Relaxed crystal structures

HfBeGe (P63/mmc), relaxed in r2SCAN:
{"group": "P6_3/mmc", "cell": {"a": 3.746, "c": 7.217}, "sites": [["Hf", "2a", 0, 0, 0], ["Be", "2c", "1/3", "2/3", 0.25], ["Ge", "2d", "1/3", "2/3", 0.75]]}

LaPtGe (P63/mmc), relaxed in r2SCAN:
{"group": "P6_3/mmc", "cell": {"a": 4.326, "c": 8.533}, "sites": [["La", "2a", 0, 0, 0], ["Pt", "2c", "1/3", "2/3", 0.25], ["Ge", "2d", "1/3", "2/3", 0.75]]}

ThIrGe (P63/mmc), relaxed in r2SCAN:
{"group": "P6_3/mmc", "cell": {"a": 4.328, "c": 7.881}, "sites": [["Th", "2a", 0, 0, 0], ["Ir", "2c", "1/3", "2/3", 0.25], ["Ge", "2d", "1/3", "2/3", 0.75]]}

ThCoGe (P63/mmc), relaxed in r2SCAN:
{"group": "P6_3/mmc", "cell": {"a": 4.154, "c": 7.996}, "sites": [["Th", "2a", 0, 0, 0], ["Co", "2c", "1/3", "2/3", 0.25], ["Ge", "2d", "1/3", "2/3", 0.75]]}

NdCuGe (P63/mmc), relaxed in r2SCAN:
{"group": "P6_3/mmc", "cell": {"a": 4.255, "c": 7.95}, "sites": [["Nd", "2a", 0, 0, 0], ["Cu", "2c", "1/3", "2/3", 0.25], ["Ge", "2d", "1/3", "2/3", 0.75]]}

ThNiGe (P63/mmc), relaxed in r2SCAN:
{"group": "P6_3/mmc", "cell": {"a": 4.192, "c": 15.792}, "sites": [["Th", "2a", 0, 0, 0], ["Th", "2b", 0, 0, 0.25], ["Ni", "4f", "1/3", "2/3", 0.1288], ["Ge", "4f", "1/3", "2/3", 0.6225]]}

ThNiGe (P4/nmm), relaxed in r2SCAN:
{"group": "P4/nmm", "origin": 2, "cell": {"a": 4.268, "c": 6.607}, "sites": [["Th", "2c", 0.25, 0.25, 0.3031], ["Ni", "2a", 0.75, 0.25, 0], ["Ge", "2c", 0.25, 0.25, 0.7976]]}

NdCuGe (I41md), relaxed in r2SCAN:
{"group": "I4_1md", "cell": {"a": 4.163, "c": 14.474}, "sites": [["Nd", "4a", 0, 0, 0], ["Cu", "4a", 0, 0, 0.4148], ["Ge", "4a", 0, 0, 0.5824]]}

NdCuGe (P63/mmc), relaxed in r2SCAN:
{"group": "P6_3/mmc", "cell": {"a": 4.216, "c": 16.264}, "sites": [["Nd", "2a", 0, 0, 0], ["Nd", "2b", 0, 0, 0.25], ["Cu", "4f", "1/3", "2/3", 0.1263], ["Ge", "4f", "1/3", "2/3", 0.623]]}
